Relaxed structures from a DFT study of Ti(NMe2)4 adsorbed on Si(111), with one H on each top Si atom

They can include metastable forms and reference structures, such as a clean host or a free molecule. Learned potentials proposed many of the starting structures, and made any amorphous part.

A slab (C8H42N4Si54Ti), relaxed in r2SCAN+rVV10 with the first 27 atoms held:
109
Lattice="11.531 0 0 -5.7655 9.9862 0 0 0 34" pbc="T T F"
H 1.922 1.11 5
H 5.766 1.11 5
H 9.609 1.11 5
H 0 4.438 5
H 3.844 4.438 5
H 7.687 4.438 5
H -1.922 7.767 5
H 1.922 7.767 5
H 5.766 7.767 5
Si 1.922 1.11 6.496
Si 5.766 1.11 6.496
Si 9.609 1.11 6.496
Si 0 4.438 6.496
Si 3.844 4.438 6.496
Si 7.687 4.438 6.496
Si -1.922 7.767 6.496
Si 1.922 7.767 6.496
Si 5.766 7.767 6.496
Si 0 0 7.28
Si 3.844 0 7.28
Si 7.687 0 7.28
Si -1.922 3.329 7.28
Si 1.922 3.329 7.28
Si 5.766 3.329 7.28
Si -3.844 6.657 7.28
Si 0 6.657 7.28
Si 3.844 6.657 7.28
Si 0.002 0 9.63
Si 7.687 0.002 9.63
Si 1.921 3.337 9.625
Si 5.775 3.327 9.627
Si 9.608 3.329 9.632
Si -3.843 6.659 9.632
Si 0.002 6.656 9.632
Si 3.844 6.656 9.63
Si -1.926 9.981 9.625
Si 0.004 2.222 10.408
Si 3.846 2.219 10.383
Si 7.691 2.216 10.433
Si -1.921 5.548 10.42
Si 5.768 5.545 10.415
Si 1.924 5.551 10.432
Si -3.846 8.876 10.43
Si -0.002 8.877 10.41
Si 3.844 8.876 10.409
Si 3.846 2.218 12.717
Si 0.008 2.225 12.756
Si 7.697 2.21 12.795
Si -1.92 5.547 12.774
Si 5.769 5.541 12.765
Si 1.928 5.557 12.792
Si -3.851 8.876 12.79
Si -0.006 8.878 12.758
Si 3.844 8.877 12.755
Si 1.936 1.125 13.511
Si 5.749 1.111 13.515
Si 9.636 1.101 13.533
Si 0.003 4.438 13.536
Si 3.852 4.418 13.515
Si 7.69 4.436 13.539
Si -1.92 7.767 13.536
Si 1.919 7.788 13.533
Si 5.751 7.757 13.532
H 5.671 1.117 15.007
H 9.704 1.063 15.025
H 1.977 1.186 15.003
H 3.881 4.339 15.006
H -0.006 4.423 15.034
H 7.687 4.45 15.037
H 5.697 7.742 15.026
H -1.903 7.765 15.034
H 1.911 7.85 15.026
H 7.793 1.446 16.167
H 2.422 5.981 16.2
H -4.32 9.002 16.184
H 4.131 6.381 16.413
H 1.514 9.797 16.619
H 0.486 0.38 16.771
C 3.192 6.223 16.948
C 7.715 0.735 17.003
H 6.731 6.726 17.112
C -4.79 9.44 17.077
H 9.896 2.353 17.201
N 9.003 0.477 17.595
H 3.304 5.331 17.586
H 0.744 7.131 17.584
H 7.012 1.178 17.727
N 2.832 7.395 17.708
N 5.788 8.535 17.667
H -3.977 9.691 17.776
C 9.656 1.688 18.045
C 6.372 7.255 18.009
Ti 3.991 8.83 18.238
C 1.538 7.254 18.338
H 5.636 6.607 18.497
H 10.592 1.454 18.562
H 9.024 2.256 18.745
H 7.226 7.365 18.693
H 1.294 8.139 18.932
H 1.496 6.381 19.006
H 7.934 0.139 20.122
N 3.953 9.021 20.156
H 5.748 8.013 20.564
C 2.866 9.685 20.839
C 4.925 8.499 21.088
H 8.999 0.51 21.486
H 2.3 8.993 21.482
H 5.354 9.3 21.711
H 4.479 7.762 21.775

A slab (C8H42N4Si54Ti), relaxed in r2SCAN+rVV10 with the first 27 atoms held:
109
Lattice="11.531 0 0 -5.7655 9.9862 0 0 0 34" pbc="T T F"
H 1.922 1.11 5
H 5.766 1.11 5
H 9.609 1.11 5
H 0 4.438 5
H 3.844 4.438 5
H 7.687 4.438 5
H -1.922 7.767 5
H 1.922 7.767 5
H 5.766 7.767 5
Si 1.922 1.11 6.496
Si 5.766 1.11 6.496
Si 9.609 1.11 6.496
Si 0 4.438 6.496
Si 3.844 4.438 6.496
Si 7.687 4.438 6.496
Si -1.922 7.767 6.496
Si 1.922 7.767 6.496
Si 5.766 7.767 6.496
Si 0 0 7.28
Si 3.844 0 7.28
Si 7.687 0 7.28
Si -1.922 3.329 7.28
Si 1.922 3.329 7.28
Si 5.766 3.329 7.28
Si -3.844 6.657 7.28
Si 0 6.657 7.28
Si 3.844 6.657 7.28
Si 7.685 -0.001 9.631
Si 1.927 3.328 9.624
Si 5.768 3.329 9.63
Si 9.608 3.328 9.628
Si -3.845 6.657 9.629
Si 0 6.658 9.63
Si 3.845 6.659 9.63
Si -1.918 9.982 9.63
Si 5.765 9.983 9.627
Si 0.005 2.219 10.4
Si 3.846 2.216 10.411
Si 7.688 2.218 10.42
Si -1.922 5.548 10.413
Si 1.924 5.545 10.409
Si 5.766 5.548 10.421
Si -3.842 8.876 10.415
Si 0.002 8.874 10.431
Si 3.842 8.878 10.419
Si 0.009 2.22 12.743
Si 3.848 2.214 12.761
Si 7.69 2.219 12.774
Si -1.923 5.546 12.763
Si 1.925 5.543 12.757
Si 5.766 5.549 12.775
Si -3.843 8.876 12.767
Si 0.006 8.87 12.791
Si 3.841 8.88 12.772
Si 1.924 1.11 13.523
Si 5.767 1.109 13.538
Si 9.626 1.12 13.519
Si 0.001 4.433 13.512
Si 3.843 4.431 13.523
Si 7.69 4.438 13.534
Si -1.925 7.762 13.535
Si 1.932 7.751 13.54
Si 5.762 7.772 13.527
H 1.915 1.119 15.02
H 5.749 1.133 15.034
H 9.674 1.161 15.01
H -0.009 4.415 15.006
H 3.833 4.42 15.017
H 7.7 4.437 15.03
H -1.944 7.75 15.031
H 1.964 7.694 15.035
H 5.751 7.787 15.021
H 2.129 9.815 15.954
H 5.811 5.894 16.447
H 0.119 8.492 16.392
H 1.966 5.698 16.522
C 2.397 9.72 17.019
H 2.062 4.037 17.129
H 3.488 9.733 17.081
H 0.532 4.933 17.221
H 6.162 8.322 17.185
C 1.624 5.029 17.323
H 4.573 4.956 17.3
C 5.318 5.744 17.42
H 7.78 0.638 17.522
C 0.42 8.452 17.451
N 1.857 8.515 17.595
N 4.704 6.958 17.903
H 0.028 7.527 17.88
H -0.074 9.298 17.954
H 6.09 5.378 18.116
C 5.676 8.008 18.121
Ti 2.907 7.213 18.547
N 1.996 5.547 18.62
H 5.205 8.89 18.565
H 6.473 7.681 18.807
H 1.95 3.709 19.65
H 0.439 4.627 19.707
C 1.536 4.726 19.71
N 3.047 7.865 20.336
H 1.546 9.319 20.262
H 1.835 5.163 20.663
H 4.626 6.537 20.723
C 2.282 8.918 20.96
C 4.051 7.319 21.224
H 2.928 9.746 21.291
H 4.755 8.094 21.565
H 1.748 8.553 21.851
H 3.594 6.879 22.123

A slab (C8H42N4Si54Ti), relaxed in r2SCAN+rVV10 with the first 27 atoms held:
109
Lattice="11.531 0 0 -5.7655 9.9862 0 0 0 34" pbc="T T F"
H 1.922 1.11 5
H 5.766 1.11 5
H 9.609 1.11 5
H 0 4.438 5
H 3.844 4.438 5
H 7.687 4.438 5
H -1.922 7.767 5
H 1.922 7.767 5
H 5.766 7.767 5
Si 1.922 1.11 6.496
Si 5.766 1.11 6.496
Si 9.609 1.11 6.496
Si 0 4.438 6.496
Si 3.844 4.438 6.496
Si 7.687 4.438 6.496
Si -1.922 7.767 6.496
Si 1.922 7.767 6.496
Si 5.766 7.767 6.496
Si 0 0 7.28
Si 3.844 0 7.28
Si 7.687 0 7.28
Si -1.922 3.329 7.28
Si 1.922 3.329 7.28
Si 5.766 3.329 7.28
Si -3.844 6.657 7.28
Si 0 6.657 7.28
Si 3.844 6.657 7.28
Si 0 0.001 9.633
Si 7.689 0.002 9.633
Si 1.92 3.326 9.629
Si 5.771 3.324 9.626
Si 9.609 3.327 9.634
Si -3.84 6.659 9.629
Si 0 6.656 9.627
Si 3.842 6.662 9.624
Si -1.923 9.984 9.629
Si 0 2.218 10.429
Si 3.847 2.219 10.405
Si 7.689 2.219 10.434
Si -1.919 5.546 10.42
Si 1.925 5.547 10.406
Si 5.764 5.546 10.392
Si -3.844 8.876 10.423
Si 0.001 8.875 10.412
Si 3.845 8.878 10.423
Si 5.762 5.546 12.731
Si 0.002 2.219 12.787
Si 3.849 2.22 12.751
Si 7.689 2.221 12.796
Si -1.918 5.547 12.773
Si 1.928 5.546 12.752
Si -3.843 8.875 12.778
Si 0 8.873 12.761
Si 3.846 8.877 12.778
Si 1.936 1.114 13.526
Si 5.759 1.102 13.528
Si 0.012 4.445 13.532
Si 3.85 4.438 13.515
Si 7.676 4.456 13.522
Si 5.767 7.749 13.521
Si -1.918 7.766 13.534
Si 1.921 7.76 13.521
Si 9.613 1.105 13.557
H 1.979 1.134 15.02
H 5.721 1.079 15.023
H 3.86 4.442 15.012
H 0.051 4.473 15.026
H 7.63 4.525 15.012
H 1.908 7.74 15.016
H 5.769 7.68 15.012
H -1.91 7.768 15.031
H 9.614 1.089 15.055
H 9.594 3.348 15.979
H -5.461 9.891 16.121
H 7.311 2.366 16.217
H 2.663 9.64 16.732
H 4.926 8.874 17.008
C -1.938 3.469 17.075
C 5.801 9.518 17.122
H 1.262 1.937 17.333
C 7.408 2.521 17.304
H -2.313 4.484 17.283
H -0.899 3.42 17.41
H 2.571 8.001 17.398
H 1.142 9.054 17.415
H 6.962 3.503 17.525
H -4.894 8.885 17.461
C 2.236 9.04 17.544
N 8.788 2.463 17.722
H 6.817 1.757 17.811
N -0.229 0.609 18.042
C 0.936 1.435 18.259
H 1.79 0.841 18.619
Ti 9.579 1.069 18.773
N 2.632 9.561 18.833
H 0.729 2.208 19.003
H 2.339 7.775 19.919
C 2.05 8.836 19.936
H 0.951 8.873 19.906
H 8.926 3.644 20.377
N 9.854 1.783 20.517
H 10.906 0.013 20.936
H 2.376 9.265 20.884
C 9.502 3.057 21.092
C 10.638 0.96 21.414
H -1.135 3.635 21.374
H 0.043 1.459 21.711
H 8.899 2.936 22.004
H 10.085 0.725 22.335

A slab (C8H42N4Si54Ti), relaxed in r2SCAN+rVV10 with the first 27 atoms held:
109
Lattice="11.531 0 0 -5.7655 9.9862 0 0 0 34" pbc="T T F"
H 1.922 1.11 5
H 5.766 1.11 5
H 9.609 1.11 5
H 0 4.438 5
H 3.844 4.438 5
H 7.687 4.438 5
H -1.922 7.767 5
H 1.922 7.767 5
H 5.766 7.767 5
Si 1.922 1.11 6.496
Si 5.766 1.11 6.496
Si 9.609 1.11 6.496
Si 0 4.438 6.496
Si 3.844 4.438 6.496
Si 7.687 4.438 6.496
Si -1.922 7.767 6.496
Si 1.922 7.767 6.496
Si 5.766 7.767 6.496
Si 0 0 7.28
Si 3.844 0 7.28
Si 7.687 0 7.28
Si -1.922 3.329 7.28
Si 1.922 3.329 7.28
Si 5.766 3.329 7.28
Si -3.844 6.657 7.28
Si 0 6.657 7.28
Si 3.844 6.657 7.28
Si 0 -0.001 9.631
Si 3.843 0.001 9.633
Si 1.922 3.329 9.631
Si 5.762 3.322 9.625
Si 9.607 3.329 9.628
Si -3.84 6.663 9.625
Si 0.001 6.658 9.63
Si 3.842 6.658 9.628
Si 1.922 9.984 9.63
Si -0.001 2.219 10.414
Si 3.841 2.218 10.426
Si 7.686 2.218 10.412
Si -1.922 5.55 10.411
Si 1.922 5.548 10.421
Si 5.771 5.544 10.389
Si -3.843 8.879 10.427
Si 0 8.877 10.421
Si 3.844 8.875 10.421
Si 5.776 5.541 12.726
Si -0.004 2.22 12.764
Si 3.838 2.218 12.783
Si 7.684 2.217 12.762
Si 1.923 5.547 12.775
Si -1.924 5.551 12.761
Si -3.845 8.882 12.785
Si 0 8.876 12.774
Si 3.845 8.872 12.775
Si 5.766 1.109 13.536
Si 9.605 1.11 13.524
Si -0.007 4.439 13.523
Si 3.862 4.449 13.512
Si 7.688 4.437 13.519
Si 5.768 7.744 13.512
Si -1.921 7.765 13.536
Si 1.923 7.765 13.539
Si 1.911 1.117 13.551
H 1.877 1.141 15.047
H 5.777 1.11 15.033
H 9.589 1.126 15.017
H -0.033 4.442 15.017
H 7.674 4.445 15.016
H 3.918 4.491 15.002
H 5.764 7.67 15.003
H -1.913 7.753 15.033
H 1.925 7.764 15.036
H 3.57 2.525 16.305
H 1.994 4.565 16.316
H -4.148 8.992 16.276
H 4.822 9.292 16.298
H -0.855 2.671 16.661
C 3.368 2.509 17.387
H 9.056 2.539 17.36
H -1.625 4.101 17.362
C 1.846 4.361 17.387
C -4.229 9.167 17.36
C 4.931 9.493 17.375
C -1.49 3.015 17.489
N 0.454 0.078 17.691
H 9.891 0.179 17.674
H 3.523 1.484 17.734
N 2.034 2.965 17.702
H 0.839 4.685 17.655
H -3.27 9.566 17.701
H -4.364 8.184 17.838
H 4.131 3.139 17.87
H 2.564 4.994 17.933
H 4.781 8.532 17.893
Ti 0.764 1.782 18.534
N -0.888 2.686 18.762
H 8.866 2.645 19.897
C -1.668 3.11 19.896
H -1.82 4.2 19.895
N 1.472 1.391 20.267
H 2.577 3.165 20.418
H -5.221 9.504 20.421
H -1.16 2.836 20.82
C 1.207 0.168 20.994
C 2.371 2.261 20.993
H 3.33 1.763 21.206
H -3.63 9.601 21.203
H 0.731 0.374 21.964
H 1.944 2.562 21.962
